Relaxed point defects in Rb2HgGeTe4 (I-42m)

Each is one defect in a periodic cell, named by the atoms that it adds and removes. Nearby atoms may have rearranged, and its site needn't be the most stable one. Unless it was free, the lattice is the bulk crystal's, which may come from another functional.

One Te vacancy (Ge6Hg6Rb12Te23, charge +2), loosely relaxed in r2SCAN+rVV10:
47
Lattice="-8.7305 8.7305 0 8.7305 8.7305 0 4.3653 4.3653 -10.9613" pbc="T T T"
Ge 0.078 17.532 -10.892
Te 1.502 7.344 -9.462
Te -1.382 10.242 -9.461
Te 7.297 10.18 -9.248
Te 1.446 16.014 -9.249
Te 5.783 14.506 -9.141
Te 2.872 11.611 -8.877
Te 11.434 11.438 -8.838
Hg -0.089 8.623 -7.406
Rb 4.421 8.589 -7.354
Ge 4.399 13.118 -7.405
Rb 8.624 13.314 -7.362
Rb 4.587 17.348 -7.364
Rb -0.134 13.153 -7.349
Hg -0.222 17.233 -7.326
Ge -5.254 12.197 -6.43
Te 5.83 11.647 -5.785
Te 2.928 14.558 -5.796
Te 2.86 5.804 -5.553
Te 10.274 10.276 -5.591
Te 1.469 10.193 -5.522
Te -2.92 11.571 -5.544
Te -1.434 7.298 -5.244
Te -1.271 16.17 -4.995
Hg 4.276 13.003 -3.779
Rb 0.022 4.358 -3.693
Rb -4.371 8.759 -3.684
Ge 0.084 8.813 -3.749
Rb 4.412 8.941 -3.657
Rb 0.228 13.137 -3.653
Hg -4.248 13.193 -3.494
Ge 0.222 17.663 -3.413
Te 1.502 7.354 -2.115
Te -1.365 10.24 -2.112
Te -2.885 5.828 -1.895
Te 7.411 10.319 -1.809
Te 1.594 16.138 -1.781
Te 2.943 11.665 -1.615
Te -2.81 14.646 -1.586
Te 2.988 2.989 -1.546
Ge -4.275 4.458 -0.14
Rb 0.018 4.642 -0.093
Hg -0.131 8.596 -0.093
Rb -4.085 8.755 -0.084
Hg 8.308 8.324 -0.017
Rb 4.274 8.736 -0.006
Rb 0.022 13.009 -0.005

One Te vacancy (Ge6Hg6Rb12Te23, charge +1, atomic moments summing to 0.6 μB), loosely relaxed in r2SCAN+rVV10:
47
Lattice="-8.7305 8.7305 0 8.7305 8.7305 0 4.3653 4.3653 -10.9613" pbc="T T T"
Ge 0.073 17.527 -10.864
Te 1.504 7.324 -9.43
Te -1.392 10.226 -9.424
Te 7.311 10.193 -9.223
Te 1.458 16.037 -9.215
Te 5.805 14.526 -9.116
Te 11.504 11.511 -8.907
Te 2.898 11.629 -8.901
Hg -0.084 8.631 -7.413
Rb 4.425 8.58 -7.363
Rb -0.143 13.15 -7.359
Ge 4.404 13.13 -7.397
Rb 8.677 13.29 -7.355
Rb 4.553 17.397 -7.355
Hg 8.651 8.656 -7.212
Ge -5.263 12.196 -6.491
Te 5.84 11.655 -5.785
Te 2.932 14.573 -5.788
Te 2.864 5.801 -5.564
Te -2.927 11.586 -5.564
Te 1.463 10.182 -5.484
Te 10.378 10.377 -5.473
Te -1.445 7.295 -5.254
Te -1.356 16.097 -5.067
Hg 4.281 13.009 -3.778
Rb 0.014 4.355 -3.69
Rb -4.358 8.755 -3.691
Ge 0.069 8.794 -3.74
Rb 0.19 13.135 -3.654
Rb 4.422 8.918 -3.648
Hg -4.293 13.155 -3.514
Ge 0.165 17.622 -3.475
Te 1.496 7.334 -2.105
Te -1.389 10.227 -2.109
Te -2.902 5.836 -1.868
Te 1.592 16.044 -1.855
Te 7.323 10.31 -1.847
Te 2.944 11.673 -1.615
Te -2.834 14.619 -1.6
Te 2.97 2.975 -1.497
Ge -4.277 4.446 -0.109
Rb 0.026 4.624 -0.082
Hg -0.095 8.63 -0.097
Rb -4.108 8.746 -0.079
Hg -0.421 17.015 -0.143
Rb 4.282 8.718 -0.009
Rb 0.004 13.013 -0.003

One Rb vacancy (Ge6Hg6Rb11Te24, charge -1), relaxed in r2SCAN+rVV10:
47
Lattice="-8.7305 8.7305 0 8.7305 8.7305 0 4.3653 4.3653 -10.9613" pbc="T T T"
Hg 4.245 21.703 -10.955
Te 1.491 7.309 -9.378
Te 7.323 10.209 -9.363
Te -1.409 10.188 -9.326
Te 1.482 16.056 -9.314
Te -2.883 14.461 -9.088
Te 5.815 14.533 -9.049
Te 2.856 11.681 -8.858
Te 2.899 20.339 -8.805
Rb 4.433 8.694 -7.707
Hg -0.09 8.525 -7.336
Hg 8.629 8.699 -7.313
Ge -4.277 13.104 -7.317
Rb -0.027 13.169 -7.297
Ge 4.372 13.161 -7.33
Rb 4.448 17.432 -7.297
Rb 8.719 13.168 -7.216
Te 3.004 5.837 -5.701
Te 5.78 11.668 -5.71
Te 2.927 14.585 -5.668
Te -2.885 11.642 -5.645
Te 1.441 10.179 -5.475
Te 10.142 10.203 -5.329
Te -1.473 15.978 -5.241
Te -1.432 7.234 -5.139
Rb 4.341 8.813 -3.791
Ge 0.077 8.809 -3.683
Rb 0.077 13.064 -3.681
Ge 0.007 17.455 -3.664
Rb -4.388 8.803 -3.646
Hg -4.52 12.934 -3.64
Hg 4.302 13.037 -3.646
Rb 0.052 4.349 -3.277
Te 1.519 7.392 -2.035
Te 7.273 10.113 -2.012
Te -1.409 10.21 -2.041
Te 1.462 16.014 -2.032
Te -2.925 14.52 -1.76
Te -2.91 5.81 -1.712
Te 2.904 11.62 -1.555
Te 2.869 2.895 -1.481
Ge -4.328 4.396 -0.018
Hg -0.099 8.575 -0.016
Rb -4.287 8.694 -0.007
Rb 4.433 8.695 -0.017
Ge -4.317 13.131 -0.01
Rb -0.027 13.165 -0.008

One Hg vacancy (Ge6Hg5Rb12Te24, charge -2), relaxed in r2SCAN+rVV10:
47
Lattice="-8.7305 8.7305 0 8.7305 8.7305 0 4.3653 4.3653 -10.9613" pbc="T T T"
Hg 4.226 12.941 -10.878
Ge 0.048 8.774 -10.838
Te 7.332 10.233 -9.455
Te 1.494 16.057 -9.461
Te 1.481 7.318 -9.193
Te -1.406 10.204 -9.186
Te -2.911 14.542 -9.083
Te 5.779 14.521 -9.008
Te 2.864 11.623 -8.763
Te 11.528 11.534 -8.71
Ge 4.388 4.392 -7.502
Hg -0.109 17.344 -7.383
Rb 4.555 8.688 -7.342
Rb 8.67 13.128 -7.308
Rb -0.035 13.311 -7.332
Rb 4.377 17.396 -7.307
Hg -0.137 8.578 -7.2
Ge 4.378 13.139 -7.201
Te 2.956 5.852 -5.788
Te -2.89 11.681 -5.792
Te 5.835 11.672 -5.571
Te 10.148 10.159 -5.471
Te 2.939 14.587 -5.522
Te 1.434 10.158 -5.318
Te 7.276 7.276 -5.238
Te -1.481 7.248 -5.06
Hg 4.245 4.25 -3.803
Rb 0.125 4.32 -3.68
Rb 4.356 8.792 -3.659
Rb -4.381 8.907 -3.697
Rb 0.011 13.062 -3.677
Ge 0.044 8.773 -3.551
Ge 8.781 8.781 -3.646
Hg 4.215 12.91 -3.554
Te 1.582 15.973 -2.275
Te 7.282 10.278 -2.204
Te 5.809 5.816 -1.881
Te 1.477 7.299 -1.931
Te -1.426 10.206 -1.922
Te -2.936 5.781 -1.652
Te 2.92 2.924 -1.617
Te 2.884 11.609 -1.377
Ge 4.432 4.437 -0.121
Rb -0.051 4.269 -0.019
Rb -4.485 8.672 -0.037
Rb 4.694 8.725 -0.005
Rb 0.006 13.462 -0.014

One Hg vacancy (Ge6Hg5Rb12Te24, charge -1, atomic moments summing to 0.6 μB), loosely relaxed in r2SCAN+rVV10:
47
Lattice="-8.7305 8.7305 0 8.7305 8.7305 0 4.3653 4.3653 -10.9613" pbc="T T T"
Rb 4.372 17.764 -10.956
Hg 4.184 12.904 -10.861
Rb 9.034 13.082 -10.95
Ge 0.056 8.779 -10.849
Te 7.333 10.231 -9.452
Te 1.486 16.064 -9.445
Te 5.722 5.736 -9.178
Te 1.485 7.326 -9.2
Te -1.405 10.201 -9.202
Te 5.777 14.51 -9
Te 2.867 11.607 -8.703
Te 2.792 20.247 -8.7
Ge 4.368 4.371 -7.455
Hg 8.585 8.595 -7.406
Rb 4.549 8.699 -7.344
Rb 8.657 13.167 -7.297
Rb -0.041 13.292 -7.345
Rb 4.423 17.376 -7.297
Hg -0.132 8.59 -7.196
Ge 4.387 13.151 -7.199
Te 2.96 5.857 -5.774
Te -2.876 11.694 -5.778
Te 5.836 11.69 -5.565
Te 2.943 14.578 -5.526
Te 1.448 18.905 -5.549
Te 7.233 7.277 -5.257
Te 1.438 10.169 -5.326
Te -1.479 7.251 -5.07
Hg 4.261 4.266 -3.777
Ge 0.071 17.519 -3.774
Rb 0.165 4.349 -3.693
Rb -4.371 8.922 -3.697
Rb 0.019 13.046 -3.664
Ge 0.047 8.777 -3.562
Rb 4.324 8.779 -3.647
Hg 4.187 12.899 -3.555
Te 1.511 16.039 -2.24
Te 7.393 10.208 -2.141
Te 5.818 5.833 -1.85
Te 1.472 7.32 -1.916
Te -1.409 10.201 -1.914
Te -2.95 5.79 -1.682
Te 2.903 2.927 -1.612
Te 2.884 11.604 -1.372
Ge 4.427 4.43 -0.122
Rb -0.036 4.362 -0.022
Rb -4.398 8.681 -0.032

One Ge vacancy (Ge5Hg6Rb12Te24, charge -4), loosely relaxed in r2SCAN+rVV10:
47
Lattice="-8.7305 8.7305 0 8.7305 8.7305 0 4.3653 4.3653 -10.9613" pbc="T T T"
Ge 0.047 8.772 -10.865
Hg 4.196 12.949 -10.937
Te 7.317 10.28 -9.629
Te 1.529 16.029 -9.622
Te 1.491 7.323 -9.22
Te -1.398 10.211 -9.213
Te -2.633 14.821 -9.244
Te 5.793 14.512 -9.036
Te 11.373 11.372 -8.768
Te 2.869 11.594 -8.793
Hg 4.441 4.455 -7.742
Hg -0.435 17.012 -7.656
Rb 4.524 8.662 -7.372
Rb 8.7 13.145 -7.363
Rb -0.066 13.255 -7.365
Rb 4.414 17.414 -7.374
Hg -0.144 8.565 -7.2
Ge 4.399 13.113 -7.242
Te 1.361 18.819 -5.796
Te 2.804 6.023 -5.695
Te -2.707 11.515 -5.687
Te 5.849 11.656 -5.57
Te 2.937 14.568 -5.575
Te 1.436 10.168 -5.354
Te -1.523 15.924 -5.238
Te -1.514 7.222 -5.087
Hg 4.235 4.234 -4.092
Rb 0.245 4.323 -3.803
Ge 8.79 8.79 -3.843
Rb -4.423 8.979 -3.804
Rb 4.288 8.754 -3.686
Rb 0.017 13.024 -3.699
Ge 0.028 8.762 -3.582
Hg 4.182 12.901 -3.593
Te 7.272 10.303 -2.374
Te 1.552 16.009 -2.354
Te -2.882 14.562 -2.016
Te 1.467 7.29 -1.936
Te -1.452 10.209 -1.947
Te 2.96 2.96 -1.783
Te -2.949 5.777 -1.702
Te 2.869 11.594 -1.395
Ge 4.461 4.459 -0.267
Rb -0.02 4.244 -0.131
Rb -4.508 8.709 -0.142
Rb 4.821 8.699 -0.077
Rb -0.03 13.561 -0.083

One Ge vacancy (Ge5Hg6Rb12Te24, charge -3, atomic moments summing to 0.6 μB), loosely relaxed in r2SCAN+rVV10:
47
Lattice="-8.7305 8.7305 0 8.7305 8.7305 0 4.3653 4.3653 -10.9613" pbc="T T T"
Ge 0.047 8.775 -10.908
Te 7.307 10.209 -9.558
Te 1.473 16.033 -9.565
Te 1.483 7.31 -9.275
Te -2.74 14.715 -9.297
Te -1.403 10.197 -9.249
Te 5.78 14.519 -9.074
Te 11.375 11.38 -8.773
Te 2.869 11.608 -8.821
Hg 4.418 4.457 -7.63
Hg -0.167 17.281 -7.506
Rb 4.477 8.647 -7.4
Rb -0.076 13.231 -7.386
Rb 8.696 13.188 -7.359
Rb 4.435 17.416 -7.362
Ge 4.381 13.138 -7.275
Hg -0.119 8.56 -7.239
Te 2.808 5.994 -5.67
Te 10.161 10.172 -5.709
Te -2.755 11.537 -5.686
Te 5.83 11.657 -5.651
Te 2.928 14.575 -5.591
Te 1.437 10.163 -5.366
Te 7.253 7.252 -5.336
Te -1.494 7.231 -5.111
Hg 4.254 4.254 -4.02
Rb 0.139 4.293 -3.77
Rb -4.4 8.927 -3.784
Ge 0.076 17.533 -3.799
Rb 4.358 8.767 -3.695
Rb -0.012 13.045 -3.712
Ge 0.032 8.768 -3.605
Hg 4.193 12.872 -3.636
Te 1.56 15.976 -2.37
Te 7.306 10.233 -2.27
Te 1.472 7.292 -1.979
Te -1.439 10.206 -1.97
Te 5.816 5.815 -1.946
Te 2.924 2.929 -1.77
Te -2.95 5.77 -1.749
Te 2.878 11.598 -1.435
Ge 4.414 4.418 -0.248
Rb -4.434 8.683 -0.152
Rb -0.04 4.323 -0.142
Rb 4.696 8.688 -0.059
Rb -0.017 13.489 -0.079
Hg -0.151 8.574 -0.002

One interstitial Rb atom (Ge6Hg6Rb13Te24, charge +1), loosely relaxed in r2SCAN+rVV10:
49
Lattice="-8.7305 8.7305 0 8.7305 8.7305 0 4.3653 4.3653 -10.9613" pbc="T T T"
Rb 4.436 8.893 -10.929
Rb 8.676 13.025 -10.919
Rb 4.415 17.41 -10.94
Te 1.549 15.705 -9.647
Te 1.519 7.263 -9.394
Te -1.35 10.164 -9.345
Te 7.443 10.149 -9.185
Te -3.033 14.411 -9.127
Te 5.925 14.491 -9.063
Te 2.947 11.684 -8.915
Te 3.005 20.356 -8.678
Hg 7.324 7.593 -7.996
Ge 4.46 13.148 -7.359
Hg 0.119 8.686 -7.329
Rb 4.166 8.763 -7.279
Rb 0.057 13.048 -7.331
Rb 4.862 17.416 -7.316
Rb 8.81 13.238 -7.196
Ge -4.249 13.168 -7.144
Rb 1.355 17.736 -7.094
Te 5.867 11.668 -5.718
Te 3.023 14.62 -5.719
Te -2.79 11.707 -5.574
Te 3.011 5.857 -5.549
Te 1.529 10.262 -5.376
Te -1.337 7.342 -5.247
Te -1.36 16.047 -5.146
Te 1.722 1.935 -4.457
Ge 0.103 8.849 -3.665
Rb 4.435 8.827 -3.66
Hg 4.351 13.021 -3.687
Rb -4.242 8.678 -3.609
Rb 0.066 13.088 -3.643
Rb -0.252 4.515 -3.507
Ge 8.809 8.907 -3.536
Hg -4.262 13.109 -3.535
Te 1.545 7.322 -2.111
Te -1.4 10.18 -1.981
Te 1.44 15.988 -2.01
Te 7.255 10.188 -1.845
Te -2.937 5.826 -1.664
Te 2.879 2.977 -1.649
Te 2.941 11.611 -1.609
Te -2.811 14.608 -1.578
Hg -0.466 16.896 -0.159
Hg 0.011 8.602 -0.06
Rb -4.506 8.662 -0.101
Ge -4.271 13.063 -0.001
Ge 4.409 13.076 -0.033

One interstitial Rb atom (Ge6Hg6Rb13Te24, charge +2, atomic moments summing to 0.6 μB), relaxed in r2SCAN+rVV10:
49
Lattice="-8.7305 8.7305 0 8.7305 8.7305 0 4.3653 4.3653 -10.9613" pbc="T T T"
Ge 8.75 8.921 -10.91
Rb 8.637 13.071 -10.949
Te 1.327 15.824 -9.583
Te 1.523 7.274 -9.454
Te -1.393 10.159 -9.43
Te 5.853 14.518 -9.157
Te 7.338 10.222 -9.112
Te 2.942 11.641 -8.953
Te -3.015 14.393 -9.043
Te 2.992 20.389 -8.604
Hg 7.421 7.569 -7.988
Hg 0.116 8.75 -7.414
Ge 4.458 13.136 -7.445
Rb 4.168 8.675 -7.305
Rb 0.025 12.983 -7.342
Rb 8.801 13.368 -7.266
Rb 4.886 17.424 -7.346
Ge -4.238 13.156 -7.048
Rb 1.345 17.85 -6.954
Te 5.871 11.654 -5.808
Te 3.006 14.587 -5.813
Te -2.778 11.648 -5.509
Te 3.016 5.817 -5.427
Te 1.537 10.247 -5.423
Te -1.31 7.354 -5.325
Te -1.302 16.133 -5.102
Te 1.811 1.957 -4.232
Hg 4.311 12.959 -3.762
Ge 0.131 8.814 -3.729
Rb 4.451 8.864 -3.657
Rb 0.15 13.117 -3.674
Rb -0.304 4.514 -3.6
Rb -4.219 8.514 -3.633
Hg -4.15 13.075 -3.479
Ge 8.831 8.881 -3.379
Te 1.537 7.293 -2.136
Te -1.378 10.191 -2.106
Te 1.462 15.974 -1.859
Te 7.25 10.211 -1.771
Te -2.942 5.746 -1.735
Te 2.89 11.612 -1.661
Te 5.888 5.951 -1.574
Te -5.775 11.565 -1.602
Rb -4.306 8.571 -0.091
Hg -0.072 8.586 -0.13
Ge 4.383 13.049 -0.088
Rb 0.094 4.49 -0.01
Rb -0.031 12.997 -0.005
Hg -0.43 16.988 -0.035

One interstitial Hg atom (Ge6Hg7Rb12Te24, charge +2), relaxed in r2SCAN+rVV10:
49
Lattice="-8.7305 8.7305 0 8.7305 8.7305 0 4.3653 4.3653 -10.9613" pbc="T T T"
Rb 4.423 17.544 -10.955
Rb 4.402 8.94 -10.916
Ge 8.792 8.861 -10.919
Rb 8.749 13.057 -10.926
Te 1.543 15.94 -9.499
Te 1.521 7.307 -9.386
Te -1.319 10.222 -9.355
Te 7.422 10.213 -9.156
Te 5.864 14.589 -9.096
Te 5.818 5.829 -9.044
Te 2.892 11.749 -8.92
Te 3.008 20.4 -8.688
Hg 7.332 7.836 -7.708
Ge 4.419 13.213 -7.419
Hg 0.003 8.609 -7.311
Rb 4.067 8.784 -7.296
Rb 0.011 13.035 -7.275
Rb 8.772 13.274 -7.284
Rb 4.836 17.538 -7.299
Ge -4.22 13.216 -7.166
Hg 1.526 16.605 -6.831
Te 5.835 11.687 -5.82
Te 2.977 5.861 -5.568
Te 3.084 14.573 -5.597
Te -2.819 11.77 -5.51
Te 1.452 10.21 -5.37
Te 10.166 10.217 -5.385
Te -1.411 7.265 -5.174
Te -1.497 15.901 -4.991
Ge 0.055 8.802 -3.662
Rb 0.096 4.363 -3.627
Rb 4.356 8.849 -3.64
Ge 8.779 8.826 -3.63
Rb -4.363 8.873 -3.65
Rb 0.206 13.066 -3.593
Hg 4.263 4.304 -3.539
Hg 4.632 12.706 -3.546
Te -1.404 10.249 -2.051
Te 1.504 7.353 -2.047
Te 7.345 10.245 -1.971
Te 1.495 16.102 -2.008
Te -2.869 5.835 -1.78
Te 5.866 5.875 -1.658
Te 2.95 11.649 -1.534
Te 2.918 2.955 -1.432
Rb -4.319 8.685 -0.073
Hg -0.054 8.697 -0.067
Hg -0.422 17.035 -0.13
Ge -4.26 4.429 -0.03

One interstitial Ge atom (Ge7Hg6Rb12Te24, charge +4), loosely relaxed in r2SCAN+rVV10:
49
Lattice="-8.7305 8.7305 0 8.7305 8.7305 0 4.3653 4.3653 -10.9613" pbc="T T T"
Ge 0.135 17.43 -10.895
Hg 3.87 13.394 -10.719
Te 1.457 7.38 -9.479
Te 7.438 10.156 -9.273
Te 1.563 15.975 -9.284
Te -1.262 10.012 -9.201
Te -2.951 14.35 -9.149
Te 5.874 14.462 -9.059
Te 2.896 11.595 -8.783
Te 2.996 20.227 -8.832
Ge -3.059 11.792 -8.56
Rb 4.511 8.643 -7.339
Ge 4.438 13.11 -7.289
Rb 8.787 13.146 -7.318
Rb 0.076 13.302 -7.262
Hg -0.042 17.278 -7.257
Rb 4.422 17.263 -7.258
Hg 0.139 8.289 -7.184
Ge 3.993 4.842 -7.095
Te -3.014 11.857 -5.898
Te 5.912 11.636 -5.743
Te 2.981 14.542 -5.653
Te 1.401 10.206 -5.503
Te 1.481 18.909 -5.399
Te -1.536 7.23 -5.186
Te 2.594 6.235 -5.105
Te -1.446 15.992 -5.135
Ge 0.022 8.79 -3.78
Hg 4.277 12.883 -3.78
Rb -0.065 4.225 -3.668
Ge 8.803 8.807 -3.666
Rb -4.421 8.876 -3.651
Rb 4.464 9.012 -3.73
Rb 0.099 13.081 -3.679
Hg 3.9 4.509 -3.368
Te 1.626 7.224 -2.456
Te -1.383 10.151 -2.083
Te 7.313 10.247 -1.998
Te 1.47 16.017 -2.012
Te -2.874 5.847 -1.92
Te -2.858 14.453 -1.746
Te 2.887 11.6 -1.634
Te -5.826 11.55 -1.396
Hg 8.175 8.274 -0.31
Ge 4.5 13.098 -0.335
Rb 0.052 4.695 -0.079
Rb 4.315 8.641 -0.099
Rb -4.226 8.605 -0.001
Rb 0.039 13.031 -0.024

One interstitial Ge atom (Ge7Hg6Rb12Te24, charge +2), relaxed in r2SCAN+rVV10:
49
Lattice="-8.7305 8.7305 0 8.7305 8.7305 0 4.3653 4.3653 -10.9613" pbc="T T T"
Ge 0.082 17.466 -10.883
Hg 3.859 13.384 -10.833
Te -1.256 10.022 -9.629
Te 1.616 7.191 -9.457
Te 1.512 15.992 -9.27
Te 7.382 10.148 -9.203
Te 5.832 14.469 -9.128
Te -2.998 14.415 -8.975
Te 2.865 11.615 -8.87
Te 2.906 20.303 -8.705
Ge -3.038 11.737 -8.399
Hg 0.01 8.493 -7.474
Ge 4.434 13.086 -7.358
Rb 4.381 8.632 -7.296
Rb 8.773 13.244 -7.281
Rb -0.002 13.259 -7.267
Rb 4.436 17.338 -7.306
Hg -0.061 17.293 -7.209
Ge 3.991 4.798 -6.992
Te 5.906 11.613 -5.812
Te 3.004 14.527 -5.717
Te 1.375 10.245 -5.602
Te -3.086 11.881 -5.587
Te -1.522 7.299 -5.351
Te 1.473 18.9 -5.348
Te -1.454 15.969 -5.108
Te 2.577 6.212 -5.024
Ge 0.029 8.794 -3.895
Hg 4.336 12.921 -3.776
Rb -0.088 4.231 -3.678
Rb -4.422 8.769 -3.677
Rb 4.483 8.994 -3.711
Rb 0.16 13.082 -3.669
Ge 0.065 17.498 -3.611
Hg 4.08 4.392 -3.451
Te 1.573 7.287 -2.446
Te -1.395 10.166 -2.192
Te -2.823 5.781 -1.916
Te 7.34 10.203 -1.934
Te 1.477 16.038 -1.931
Te 2.964 11.527 -1.679
Te -2.876 14.506 -1.664
Te -5.84 11.582 -1.402
Ge 4.621 12.951 -0.265
Hg 8.378 8.423 -0.078
Rb 4.33 8.609 -0.057
Rb 0.009 13.014 -0.065
Rb 0.064 4.636 -0.042
Rb -4.248 8.658 -0.049

One interstitial Ge atom (Ge7Hg6Rb12Te24, charge +3, atomic moments summing to 0.6 μB), relaxed in r2SCAN+rVV10:
49
Lattice="-8.7305 8.7305 0 8.7305 8.7305 0 4.3653 4.3653 -10.9613" pbc="T T T"
Ge 0.115 17.44 -10.906
Hg 3.883 13.373 -10.782
Te 1.555 7.254 -9.444
Te -1.228 10.005 -9.357
Te 7.399 10.143 -9.268
Te 1.545 15.981 -9.29
Te -2.979 14.414 -9.104
Te 5.849 14.479 -9.084
Te 2.887 11.608 -8.826
Te 2.922 20.284 -8.782
Ge -3.062 11.794 -8.512
Hg 0.126 8.357 -7.286
Rb 4.462 8.644 -7.31
Ge 4.436 13.101 -7.315
Rb 8.76 13.18 -7.29
Rb 0.039 13.269 -7.273
Hg -0.049 17.292 -7.254
Rb 4.444 17.326 -7.279
Ge 3.988 4.853 -7.092
Te -3.075 11.893 -5.764
Te 5.893 11.639 -5.742
Te 2.991 14.545 -5.682
Te 1.394 10.225 -5.521
Te 1.494 18.899 -5.391
Te -1.525 7.268 -5.253
Te 2.59 6.219 -5.069
Te -1.448 15.988 -5.134
Ge 0.023 8.792 -3.811
Rb -0.083 4.243 -3.669
Rb -4.403 8.831 -3.654
Rb 4.451 9.007 -3.713
Hg 4.293 12.936 -3.748
Rb 0.115 13.079 -3.677
Ge 0.075 17.524 -3.658
Hg 3.993 4.406 -3.46
Te 1.584 7.24 -2.43
Te -1.389 10.167 -2.121
Te 7.327 10.225 -1.989
Te 1.481 16.031 -1.994
Te -2.853 5.818 -1.866
Te -2.871 14.463 -1.738
Te 2.929 11.567 -1.629
Te -5.822 11.553 -1.419
Ge 4.562 13.018 -0.257
Hg 8.222 8.294 -0.244
Rb 0.065 4.636 -0.059
Rb 4.314 8.609 -0.08
Rb -4.243 8.625 -0.015
Rb 0.041 13.057 -0.033

Te in place of one Rb atom (Ge6Hg6Rb11Te25, charge +1), loosely relaxed in r2SCAN+rVV10:
48
Lattice="-8.7305 8.7305 0 8.7305 8.7305 0 4.3653 4.3653 -10.9613" pbc="T T T"
Rb 0.109 13.073 -10.953
Rb 8.662 13.089 -10.946
Rb 4.346 17.384 -10.947
Ge 0.042 17.494 -10.837
Hg 4.384 21.463 -10.719
Te 1.565 7.365 -9.485
Te 7.017 10.063 -9.469
Te -1.406 10.188 -9.442
Te 1.407 16.049 -9.171
Te 5.756 14.512 -9.15
Te 2.903 11.572 -8.936
Te -2.968 14.331 -8.792
Te 2.783 20.241 -8.716
Rb 4.37 8.637 -7.487
Hg -0.047 8.654 -7.432
Ge 4.352 13.13 -7.433
Rb 8.65 13.279 -7.357
Rb -0.072 12.983 -7.268
Rb 4.556 17.434 -7.34
Hg 8.55 8.572 -7.187
Ge -4.399 12.963 -7.135
Te 5.794 11.697 -5.789
Te 2.891 14.592 -5.815
Te 2.884 5.876 -5.678
Te 1.476 10.203 -5.503
Te 10.153 10.232 -5.416
Te -2.99 11.609 -5.388
Te -1.437 7.347 -5.291
Te 7.24 7.423 -4.935
Ge 0.056 8.845 -3.755
Hg 4.327 13.115 -3.758
Rb -0.065 4.474 -3.737
Rb -4.42 8.658 -3.699
Rb 4.352 9.037 -3.66
Rb 0.133 13.1 -3.667
Hg 4.355 4.701 -3.632
Ge 8.897 8.912 -3.521
Te 1.476 7.37 -2.147
Te -1.458 10.228 -2.103
Te 1.488 16.049 -1.923
Te -2.862 5.835 -1.817
Te 7.592 10.411 -1.667
Te 5.831 5.83 -1.573
Te 2.935 11.676 -1.627
Te 2.881 2.954 -1.539
Te 0.479 3.788 -0.338
Ge -4.28 4.435 -0.127
Hg -0.156 8.502 -0.133

Te in place of one Rb atom (Ge6Hg6Rb11Te25, charge -1), loosely relaxed in r2SCAN+rVV10:
48
Lattice="-8.7305 8.7305 0 8.7305 8.7305 0 4.3653 4.3653 -10.9613" pbc="T T T"
Ge 0.028 17.485 -10.951
Rb 0.145 13.047 -10.888
Hg 4.411 12.991 -10.931
Ge 8.565 17.514 -10.887
Rb 4.29 17.558 -10.944
Te 1.513 7.384 -9.382
Te 7.261 10.209 -9.386
Te 1.47 16.052 -9.309
Te -1.582 10.274 -9.233
Te -2.871 14.502 -9.058
Te 5.866 14.624 -8.981
Te 3.036 11.665 -8.855
Te 11.631 11.657 -8.829
Rb 4.422 8.702 -7.565
Hg -0.243 8.376 -7.404
Hg 8.521 8.67 -7.341
Ge -4.285 13.128 -7.303
Rb 0.083 13.147 -7.279
Rb 8.745 13.185 -7.265
Ge 4.371 13.263 -7.247
Rb 4.396 17.444 -7.249
Te 3.004 5.849 -5.671
Te 5.837 11.698 -5.691
Te -2.873 11.673 -5.638
Te 1.454 10.144 -5.453
Te 2.99 14.621 -5.432
Te 1.437 18.829 -5.414
Te -1.456 15.899 -5.247
Te -1.437 7.218 -5.077
Rb 4.419 8.765 -3.759
Ge 0.111 8.812 -3.659
Hg 3.955 12.489 -3.747
Ge 0.038 17.401 -3.684
Rb 0.241 4.305 -3.612
Rb -4.375 8.892 -3.608
Hg -4.551 12.871 -3.626
Rb 0.051 13.027 -3.647
Te 7.369 10.179 -2.086
Te 1.604 7.411 -2.038
Te -1.381 10.176 -1.988
Te 1.505 15.99 -2.014
Te -3.045 5.739 -1.788
Te 5.767 5.773 -1.747
Te 2.779 11.478 -1.439
Te -5.872 11.584 -1.442
Te -0.883 4.919 -0.402
Rb 4.515 8.686 -0.016
Hg 8.633 8.71 -0.009

Te in place of one Rb atom (Ge6Hg6Rb11Te25, charge +2, atomic moments summing to 0.6 μB), loosely relaxed in r2SCAN+rVV10:
48
Lattice="-8.7305 8.7305 0 8.7305 8.7305 0 4.3653 4.3653 -10.9613" pbc="T T T"
Rb 4.351 17.338 -10.959
Rb 8.615 13.091 -10.927
Ge 8.719 8.73 -10.832
Hg 4.329 21.214 -10.791
Te 1.625 7.39 -9.513
Te 6.95 10.021 -9.451
Te -1.373 10.2 -9.45
Te 1.386 16.068 -9.165
Te 5.767 14.521 -9.143
Te 2.93 11.585 -8.934
Te -2.995 14.349 -8.881
Te 11.473 11.522 -8.713
Hg -0.063 8.737 -7.405
Rb 4.34 8.673 -7.369
Ge 4.361 13.145 -7.416
Rb -0.019 13.05 -7.293
Rb 8.63 13.3 -7.344
Rb 4.571 17.444 -7.341
Ge 4.236 4.309 -7.163
Hg 8.46 8.639 -7.208
Te 5.798 11.703 -5.778
Te 2.915 14.615 -5.795
Te 2.831 5.896 -5.639
Te 1.483 10.215 -5.475
Te -2.971 11.692 -5.518
Te 10.148 10.22 -5.429
Te -1.423 7.335 -5.309
Te 7.233 7.408 -4.93
Ge 0.056 8.828 -3.759
Hg 4.342 13.137 -3.753
Rb -0.058 4.422 -3.679
Hg 4.503 4.805 -3.7
Rb -4.372 8.704 -3.732
Rb 0.169 13.108 -3.661
Rb 4.337 9.039 -3.632
Ge 0.18 17.611 -3.549
Te 1.463 7.349 -2.131
Te -1.433 10.243 -2.134
Te 1.549 16.045 -1.952
Te -2.813 5.853 -1.816
Te 7.534 10.307 -1.698
Te 2.971 11.695 -1.614
Te 2.828 2.942 -1.531
Te -2.908 14.536 -1.531
Te 0.384 3.534 -0.149
Ge -4.236 4.464 -0.147
Hg -0.127 8.518 -0.115
Rb -4.177 8.731 -0.02
